Relaxed structures from a DFT study of the reaction In (adatom) + Ga (top layer) → In (top layer) + Ga (adatom) (an adatom's exchange into the top layer) on clean GaN(10-10)

They can include metastable forms and reference structures, such as a clean host or a free molecule. Learned potentials proposed many of the starting structures, and made any amorphous part.

A slab (Ga48H16InN48, net moment 1 μB), relaxed in r2SCAN+rVV10 with the first 48 atoms held:
113
Lattice="12.7076 0 0 0 10.3482 0 0 0 22.5" pbc="T T F"
H 0 4.658 6
H 3.177 4.658 6
H 6.354 4.658 6
H 9.531 4.658 6
H 0 9.832 6
H 3.177 9.832 6
H 6.354 9.832 6
H 9.531 9.832 6
H 0 2.281 6.529
H 3.177 2.281 6.529
H 6.354 2.281 6.529
H 9.531 2.281 6.529
H 0 7.455 6.529
H 3.177 7.455 6.529
H 6.354 7.455 6.529
H 9.531 7.455 6.529
Ga 0 0 7.483
Ga 3.177 0 7.483
Ga 6.354 0 7.483
Ga 9.531 0 7.483
N 0 1.949 7.483
N 3.177 1.949 7.483
N 6.354 1.949 7.483
N 9.531 1.949 7.483
Ga 0 5.174 7.483
Ga 3.177 5.174 7.483
Ga 6.354 5.174 7.483
Ga 9.531 5.174 7.483
N 0 7.123 7.483
N 3.177 7.123 7.483
N 6.354 7.123 7.483
N 9.531 7.123 7.483
Ga 1.589 2.587 8.4
Ga 4.765 2.587 8.4
Ga 7.942 2.587 8.4
Ga 11.119 2.587 8.4
N 1.589 4.536 8.4
N 4.765 4.536 8.4
N 7.942 4.536 8.4
N 11.119 4.536 8.4
Ga 1.589 7.761 8.4
Ga 4.765 7.761 8.4
Ga 7.942 7.761 8.4
Ga 11.119 7.761 8.4
N 1.589 9.71 8.4
N 4.765 9.71 8.4
N 7.942 9.71 8.4
N 11.119 9.71 8.4
N 1.588 1.921 10.217
N 4.776 1.931 10.222
N 7.942 1.927 10.22
N 11.109 1.931 10.222
Ga 1.588 5.13 10.245
Ga 4.769 5.123 10.248
Ga 7.942 5.126 10.246
Ga 11.116 5.123 10.248
N 1.589 7.099 10.221
N 4.761 7.093 10.216
N 7.942 7.095 10.216
N 11.123 7.093 10.216
Ga 4.762 10.322 10.241
Ga 7.942 10.324 10.232
Ga 11.122 10.321 10.241
Ga 1.588 10.308 10.25
Ga 3.18 2.581 11.104
Ga 12.705 2.582 11.103
Ga 0 7.761 11.104
Ga 3.177 7.761 11.103
Ga 6.35 7.751 11.089
Ga 9.535 7.751 11.089
Ga 6.378 2.588 11.157
Ga 9.506 2.588 11.157
N 0.001 4.519 11.162
N 3.176 4.52 11.162
N 6.359 4.526 11.168
N 9.526 4.526 11.168
N 3.183 9.697 11.173
N 6.364 9.687 11.156
N 9.521 9.687 11.156
N 12.702 9.697 11.173
N 0.02 1.901 12.995
N 3.157 1.901 12.995
N 6.317 1.896 12.986
N 9.568 1.896 12.985
N 0.001 7.079 12.993
N 3.176 7.079 12.993
N 6.334 7.092 12.974
N 9.55 7.092 12.973
Ga 6.307 10.33 13.017
Ga 9.578 10.33 13.016
Ga 3.18 5.13 13.084
Ga 6.366 5.118 13.086
Ga 9.519 5.118 13.085
Ga 12.704 5.13 13.084
Ga 0.003 10.31 13.103
Ga 3.173 10.31 13.102
Ga 1.589 2.737 13.637
Ga 4.752 2.718 13.615
Ga 11.132 2.717 13.615
Ga 7.942 7.801 13.629
Ga 1.589 7.892 13.636
Ga 4.755 7.9 13.632
Ga 11.129 7.9 13.632
N 1.588 4.528 13.894
N 4.766 4.51 13.884
N 11.119 4.51 13.884
N 1.588 9.68 13.906
N 4.776 9.691 13.918
N 7.942 9.655 13.923
N 11.108 9.691 13.918
N 7.942 4.709 13.991
In 7.943 2.657 14.324
Ga 7.951 0.175 15.709
